Relaxed point defects in Ca2TiHfO6 (R-3)

Each is one defect in a periodic cell, named by the atoms that it adds and removes. Nearby atoms may have rearranged, and its site needn't be the most stable one. Unless it was free, the lattice is the bulk crystal's, which may come from another functional.

Sb in place of one Ti atom (Ca16Hf8O48SbTi7, charge +1), loosely relaxed in r2SCAN:
80
Lattice="-10.8412 0 0 -5.4206 -9.3888 0 -5.4206 -3.1296 10.0794" pbc="T T T"
Ti -8.068 -7.899 0.256
Ti -13.649 -7.838 0.254
Ti -5.422 -3.128 0.268
Ti -10.809 -3.038 0.257
O -14.13 -9.406 1.129
O -8.691 -9.444 1.124
O -11.838 -7.522 1.064
O -6.47 -7.533 1.129
O -14.675 -6.528 1.124
O -9.249 -6.492 1.067
O -11.436 -4.763 1.067
O -6 -4.733 1.096
O -9.161 -2.801 1.125
O -3.743 -2.826 1.095
O -11.926 -1.837 1.13
O -6.523 -1.827 1.097
Ca -10.834 -9.397 2.035
Ca -13.564 -4.696 2.035
Ca -8.13 -4.681 2.035
Ca -16.262 -9.389 2.072
Ca -5.428 -6.252 2.915
Ca -8.121 -1.559 2.915
Ca -2.711 -1.573 2.916
Ca -10.84 -6.258 2.978
O -12.43 -9.196 3.848
O -9.885 -8.107 3.849
O -12.919 -6.162 3.849
O -7.501 -6.166 3.848
O -9.719 -4.507 3.849
O -12.591 -3.412 3.847
O -7.012 -9.224 3.87
O -15.325 -8.091 3.87
O -4.302 -4.51 3.854
O -7.177 -3.407 3.855
O -10.186 -1.459 3.871
O -4.784 -1.469 3.854
Hf -13.559 -7.821 4.802
Hf -8.129 -7.829 4.802
Hf -10.837 -3.124 4.802
Hf -5.421 -3.128 4.806
Hf -16.262 -9.388 5.287
Hf -10.843 -9.391 5.268
Hf -13.553 -4.689 5.268
Hf -8.127 -4.694 5.268
O -16.906 -11.054 6.221
O -11.491 -11.048 6.218
O -14.497 -9.111 6.222
O -9.089 -9.108 6.217
O -17.384 -7.997 6.221
O -11.954 -7.992 6.201
O -14.187 -6.35 6.217
O -8.784 -6.354 6.202
O -11.787 -4.428 6.202
O -6.368 -4.424 6.218
O -14.666 -3.3 6.217
O -9.25 -3.315 6.217
Ca -13.57 -10.958 7.17
Ca -18.969 -10.936 7.168
Ca -16.251 -6.27 7.169
Ca -10.842 -6.258 7.154
Ca -13.506 -7.823 8.025
Ca -8.152 -7.782 8.025
Ca -10.866 -3.166 8.025
Ca -5.42 -3.128 8.032
O -15.18 -10.752 8.959
O -9.722 -10.702 8.997
O -12.496 -9.702 8.968
O -17.985 -9.643 8.96
O -15.622 -7.769 8.961
O -10.282 -7.786 8.957
O -12.444 -5.977 8.957
O -7.03 -5.967 8.967
O -15.25 -5.005 8.997
O -9.797 -5.009 8.957
O -13.001 -3.103 8.964
O -7.551 -3.066 8.997
Ti -10.852 -9.358 9.809
Ti -13.524 -4.698 9.808
Ti -8.152 -4.715 9.809
Sb -16.261 -9.389 9.885

Sb in place of one Ti atom (Ca16Hf8O48SbTi7, charge -1), relaxed in r2SCAN:
80
Lattice="-10.8412 0 0 -5.4206 -9.3888 0 -5.4206 -3.1296 10.0794" pbc="T T T"
Ti -8.144 -7.904 0.264
Ti -13.612 -7.776 0.26
Ti -10.768 -3.104 0.263
Ti -5.419 -3.129 0.262
O -8.699 -9.488 1.124
O -14.15 -9.444 1.097
O -6.43 -7.539 1.092
O -14.71 -6.505 1.123
O -6.047 -4.71 1.103
O -3.738 -2.885 1.104
O -9.118 -2.786 1.121
O -11.943 -1.797 1.093
O -6.47 -1.801 1.107
O -11.974 -7.524 1.173
O -9.175 -6.606 1.174
O -11.373 -4.64 1.176
Ca -16.26 -9.39 1.996
Ca -10.832 -9.372 2.001
Ca -13.544 -4.716 2.001
Ca -8.151 -4.692 2
Ca -10.84 -6.258 2.913
Ca -5.44 -6.256 2.862
Ca -8.115 -1.551 2.863
Ca -2.703 -1.585 2.863
O -7.492 -6.176 3.85
O -4.298 -4.522 3.83
O -7.186 -3.408 3.83
O -4.777 -1.463 3.831
O -12.442 -9.202 3.851
O -7.015 -9.235 3.873
O -15.331 -8.084 3.873
O -9.89 -8.097 3.85
O -12.908 -6.165 3.85
O -9.725 -4.515 3.85
O -12.588 -3.402 3.85
O -10.176 -1.458 3.873
Hf -13.563 -7.82 4.802
Hf -8.129 -7.837 4.802
Hf -10.832 -3.12 4.802
Hf -5.42 -3.13 4.763
Hf -10.848 -9.394 5.245
Hf -13.551 -4.685 5.244
Hf -8.122 -4.699 5.245
Hf -16.262 -9.388 5.28
O -16.899 -11.052 6.235
O -11.504 -11.056 6.17
O -14.504 -9.107 6.236
O -9.097 -9.115 6.2
O -17.383 -8.004 6.235
O -11.947 -7.988 6.184
O -8.792 -6.353 6.184
O -14.185 -6.341 6.199
O -11.784 -4.438 6.184
O -6.356 -4.433 6.17
O -14.665 -3.289 6.17
O -9.24 -3.321 6.199
Ca -13.554 -10.973 7.192
Ca -18.991 -10.945 7.19
Ca -10.841 -6.261 7.167
Ca -16.243 -6.247 7.191
Ca -13.454 -7.767 8.041
Ca -8.223 -7.769 8.041
Ca -10.842 -3.243 8.041
Ca -5.423 -3.128 7.991
O -10.349 -7.807 8.938
O -12.422 -5.909 8.94
O -9.747 -5.065 8.94
O -15 -11.011 8.986
O -9.881 -10.738 8.976
O -18.296 -9.679 8.983
O -12.581 -9.689 8.963
O -15.49 -7.478 8.985
O -6.999 -6.049 8.963
O -15.193 -4.848 8.966
O -7.446 -3.187 8.975
O -12.941 -3.035 8.966
Sb -16.26 -9.39 9.756
Ti -10.907 -9.429 9.799
Ti -8.062 -4.731 9.8
Ti -13.556 -4.617 9.798

Sb in place of one Ti atom (Ca16Hf8O48SbTi7, atomic moments summing to 0.9 μB), loosely relaxed in r2SCAN:
80
Lattice="-10.8412 0 0 -5.4206 -9.3888 0 -5.4206 -3.1296 10.0794" pbc="T T T"
Ti -8.111 -7.894 0.261
Ti -13.625 -7.808 0.256
Ti -10.794 -3.078 0.26
Ti -5.419 -3.127 0.266
O -8.707 -9.455 1.123
O -14.138 -9.433 1.108
O -11.902 -7.524 1.131
O -6.445 -7.533 1.103
O -14.682 -6.514 1.124
O -9.211 -6.54 1.131
O -11.412 -4.701 1.133
O -6.015 -4.727 1.101
O -9.143 -2.806 1.121
O -3.74 -2.848 1.102
O -11.942 -1.81 1.103
O -6.502 -1.82 1.106
Ca -16.261 -9.389 2.032
Ca -10.839 -9.392 2.029
Ca -13.561 -4.701 2.029
Ca -8.13 -4.684 2.028
Ca -5.431 -6.259 2.889
Ca -8.126 -1.556 2.889
Ca -2.705 -1.572 2.888
Ca -10.84 -6.256 2.96
O -12.435 -9.206 3.857
O -7.014 -9.222 3.87
O -15.323 -8.09 3.869
O -9.888 -8.101 3.857
O -12.914 -6.164 3.857
O -7.493 -6.165 3.855
O -9.722 -4.507 3.856
O -4.305 -4.52 3.853
O -12.597 -3.404 3.856
O -7.182 -3.401 3.853
O -10.187 -1.461 3.869
O -4.774 -1.467 3.853
Hf -13.561 -7.825 4.804
Hf -8.127 -7.827 4.804
Hf -10.84 -3.12 4.803
Hf -5.42 -3.129 4.797
Hf -16.261 -9.387 5.279
Hf -10.842 -9.392 5.264
Hf -13.554 -4.689 5.263
Hf -8.127 -4.693 5.263
O -16.906 -11.049 6.227
O -11.488 -11.05 6.207
O -14.501 -9.112 6.229
O -9.087 -9.11 6.213
O -17.381 -7.998 6.227
O -11.952 -7.99 6.198
O -14.189 -6.351 6.212
O -8.788 -6.352 6.198
O -11.786 -4.432 6.198
O -6.37 -4.42 6.206
O -14.669 -3.304 6.207
O -9.249 -3.312 6.212
Ca -13.555 -10.963 7.18
Ca -18.983 -10.947 7.179
Ca -16.252 -6.252 7.179
Ca -10.842 -6.259 7.172
Ca -13.494 -7.798 8.034
Ca -8.178 -7.784 8.032
Ca -10.85 -3.192 8.033
Ca -5.422 -3.127 8.034
O -15.095 -10.84 8.971
O -9.785 -10.715 8.993
O -18.105 -9.677 8.971
O -12.53 -9.69 8.96
O -10.3 -7.793 8.954
O -15.592 -7.645 8.972
O -12.439 -5.956 8.956
O -7.022 -6.002 8.959
O -9.783 -5.026 8.958
O -15.223 -4.941 8.983
O -12.969 -3.077 8.963
O -7.513 -3.116 8.99
Ti -10.878 -9.39 9.807
Ti -13.542 -4.66 9.804
Ti -8.107 -4.722 9.807
Sb -16.262 -9.389 9.856

Sb in place of one Ti atom (Ca16Hf8O48SbTi7, charge +1), loosely relaxed in HSE06:
80
Lattice="-10.8412 0 0 -5.4206 -9.3888 0 -5.4206 -3.1296 10.0794" pbc="T T T"
Ti -8.068 -7.903 0.255
Ti -13.654 -7.837 0.254
Ti -5.422 -3.128 0.264
Ti -10.805 -3.035 0.256
O -14.13 -9.399 1.122
O -8.691 -9.44 1.117
O -11.842 -7.524 1.06
O -6.477 -7.536 1.122
O -14.673 -6.53 1.118
O -9.246 -6.494 1.062
O -11.436 -4.759 1.063
O -5.998 -4.729 1.087
O -9.163 -2.804 1.118
O -3.748 -2.826 1.087
O -11.919 -1.841 1.124
O -6.521 -1.831 1.089
Ca -10.835 -9.397 2.036
Ca -13.564 -4.695 2.036
Ca -8.129 -4.682 2.037
Ca -16.263 -9.389 2.075
Ca -5.427 -6.253 2.921
Ca -8.123 -1.561 2.921
Ca -2.712 -1.572 2.921
Ca -10.841 -6.259 2.983
O -12.432 -9.201 3.853
O -7.014 -9.226 3.878
O -15.324 -8.089 3.879
O -9.887 -8.105 3.857
O -12.917 -6.161 3.856
O -7.498 -6.165 3.856
O -9.72 -4.51 3.857
O -4.302 -4.511 3.861
O -12.594 -3.409 3.855
O -7.178 -3.406 3.862
O -10.184 -1.46 3.879
O -4.783 -1.468 3.862
Hf -13.555 -7.822 4.806
Hf -8.129 -7.828 4.807
Hf -10.838 -3.125 4.806
Hf -5.421 -3.129 4.81
Hf -16.262 -9.387 5.281
Hf -10.846 -9.389 5.262
Hf -13.552 -4.689 5.261
Hf -8.128 -4.694 5.262
O -16.908 -11.055 6.214
O -11.491 -11.05 6.209
O -14.495 -9.112 6.214
O -9.089 -9.109 6.21
O -17.384 -7.995 6.215
O -11.953 -7.989 6.198
O -14.188 -6.351 6.209
O -8.785 -6.355 6.198
O -11.786 -4.428 6.198
O -6.367 -4.425 6.21
O -14.667 -3.299 6.209
O -9.25 -3.314 6.211
Ca -13.567 -10.957 7.159
Ca -18.97 -10.937 7.159
Ca -16.251 -6.268 7.16
Ca -10.841 -6.257 7.152
Ca -13.507 -7.824 8.026
Ca -8.15 -7.784 8.027
Ca -10.866 -3.164 8.026
Ca -5.42 -3.128 8.032
O -15.181 -10.749 8.962
O -9.724 -10.698 8.999
O -12.491 -9.702 8.974
O -17.982 -9.643 8.964
O -15.621 -7.77 8.965
O -10.283 -7.793 8.965
O -12.449 -5.973 8.964
O -7.031 -5.962 8.972
O -15.245 -5.004 8.999
O -9.791 -5.005 8.965
O -13.004 -3.107 8.971
O -7.552 -3.069 9
Ti -10.854 -9.36 9.81
Ti -13.523 -4.696 9.809
Ti -8.149 -4.717 9.81
Sb -16.262 -9.388 9.893

Sb in place of one Ti atom (Ca16Hf8O48SbTi7, atomic moments summing to 0.9 μB), loosely relaxed in HSE06:
80
Lattice="-10.8412 0 0 -5.4206 -9.3888 0 -5.4206 -3.1296 10.0794" pbc="T T T"
Ti -8.111 -7.893 0.257
Ti -13.624 -7.808 0.252
Ti -10.794 -3.079 0.255
Ti -5.42 -3.127 0.263
O -14.138 -9.43 1.098
O -8.705 -9.447 1.117
O -11.908 -7.53 1.125
O -6.448 -7.534 1.095
O -14.677 -6.52 1.118
O -9.204 -6.544 1.127
O -11.412 -4.694 1.128
O -6.013 -4.722 1.094
O -9.15 -2.809 1.114
O -3.746 -2.849 1.096
O -11.941 -1.813 1.094
O -6.499 -1.824 1.099
Ca -16.261 -9.389 2.026
Ca -10.838 -9.393 2.024
Ca -13.562 -4.7 2.024
Ca -8.13 -4.684 2.023
Ca -5.428 -6.259 2.89
Ca -8.127 -1.56 2.889
Ca -2.708 -1.569 2.889
Ca -10.84 -6.258 2.958
O -12.438 -9.211 3.862
O -7.014 -9.223 3.875
O -15.322 -8.091 3.878
O -9.891 -8.1 3.863
O -12.911 -6.161 3.861
O -7.489 -6.164 3.864
O -9.721 -4.513 3.86
O -4.304 -4.52 3.862
O -12.599 -3.401 3.864
O -7.184 -3.401 3.861
O -10.187 -1.46 3.876
O -4.775 -1.465 3.863
Hf -13.553 -7.82 4.808
Hf -8.131 -7.83 4.808
Hf -10.836 -3.126 4.809
Hf -5.422 -3.129 4.801
Hf -16.265 -9.388 5.276
Hf -10.845 -9.386 5.261
Hf -13.549 -4.693 5.26
Hf -8.132 -4.692 5.26
O -16.907 -11.054 6.218
O -11.489 -11.05 6.201
O -14.499 -9.11 6.218
O -9.087 -9.113 6.208
O -17.383 -7.995 6.219
O -11.953 -7.987 6.199
O -14.192 -6.351 6.207
O -8.788 -6.355 6.195
O -11.783 -4.431 6.197
O -6.369 -4.423 6.201
O -14.668 -3.302 6.199
O -9.247 -3.308 6.209
Ca -13.555 -10.959 7.179
Ca -18.979 -10.947 7.177
Ca -16.253 -6.254 7.18
Ca -10.841 -6.258 7.168
Ca -13.499 -7.797 8.041
Ca -8.176 -7.789 8.041
Ca -10.847 -3.187 8.042
Ca -5.422 -3.126 8.038
O -15.094 -10.831 8.976
O -9.791 -10.713 8.996
O -18.097 -9.681 8.975
O -12.521 -9.687 8.965
O -10.302 -7.797 8.959
O -15.597 -7.65 8.978
O -12.44 -5.953 8.96
O -7.028 -5.995 8.964
O -9.779 -5.025 8.963
O -15.218 -4.936 8.988
O -12.972 -3.085 8.967
O -7.511 -3.121 8.995
Ti -10.875 -9.389 9.807
Ti -13.542 -4.663 9.804
Ti -8.11 -4.719 9.808
Sb -16.262 -9.389 9.869

Sb in place of one Ti atom (Ca16Hf8O48SbTi7, charge -1), relaxed in HSE06:
80
Lattice="-10.8412 0 0 -5.4206 -9.3888 0 -5.4206 -3.1296 10.0794" pbc="T T T"
Ti -8.149 -7.908 0.259
Ti -13.613 -7.768 0.256
Ti -10.762 -3.108 0.258
Ti -5.42 -3.129 0.259
O -8.698 -9.485 1.119
O -14.147 -9.44 1.088
O -6.435 -7.537 1.084
O -14.709 -6.508 1.118
O -6.047 -4.704 1.095
O -3.744 -2.888 1.095
O -9.12 -2.787 1.116
O -11.942 -1.804 1.085
O -6.466 -1.804 1.099
O -11.98 -7.53 1.167
O -9.168 -6.611 1.169
O -11.373 -4.633 1.171
Ca -16.261 -9.391 1.987
Ca -10.832 -9.375 1.998
Ca -13.545 -4.714 1.997
Ca -8.148 -4.692 1.997
Ca -10.84 -6.258 2.915
Ca -5.439 -6.256 2.863
Ca -8.115 -1.551 2.862
Ca -2.704 -1.584 2.863
O -4.299 -4.522 3.84
O -7.186 -3.406 3.84
O -4.776 -1.463 3.841
O -12.444 -9.205 3.859
O -7.018 -9.236 3.877
O -15.33 -8.082 3.877
O -9.894 -8.096 3.858
O -12.905 -6.162 3.857
O -7.489 -6.176 3.858
O -9.724 -4.518 3.856
O -12.589 -3.398 3.858
O -10.174 -1.46 3.877
Hf -13.564 -7.819 4.806
Hf -8.129 -7.838 4.806
Hf -10.83 -3.121 4.806
Hf -5.42 -3.13 4.774
Hf -10.85 -9.393 5.242
Hf -13.549 -4.684 5.241
Hf -8.122 -4.701 5.241
Hf -16.262 -9.389 5.269
O -16.898 -11.052 6.227
O -11.504 -11.056 6.17
O -14.504 -9.108 6.227
O -9.097 -9.117 6.193
O -17.384 -8.006 6.227
O -11.951 -7.985 6.182
O -8.792 -6.357 6.181
O -14.187 -6.34 6.193
O -11.78 -4.436 6.181
O -6.357 -4.433 6.17
O -14.665 -3.288 6.17
O -9.239 -3.32 6.193
Ca -13.554 -10.971 7.188
Ca -18.988 -10.945 7.186
Ca -10.841 -6.261 7.167
Ca -16.244 -6.249 7.188
Ca -13.461 -7.765 8.048
Ca -8.222 -7.774 8.047
Ca -10.837 -3.239 8.048
Ca -5.422 -3.127 8.002
O -10.349 -7.81 8.943
O -12.425 -5.907 8.945
O -9.744 -5.062 8.945
O -14.988 -11.011 8.986
O -9.888 -10.736 8.984
O -18.303 -9.687 8.983
O -12.576 -9.688 8.965
O -15.496 -7.468 8.985
O -7.002 -6.043 8.964
O -15.189 -4.842 8.976
O -7.442 -3.195 8.985
O -12.943 -3.04 8.968
Sb -16.26 -9.392 9.773
Ti -10.91 -9.43 9.797
Ti -8.059 -4.733 9.799
Ti -13.556 -4.614 9.796
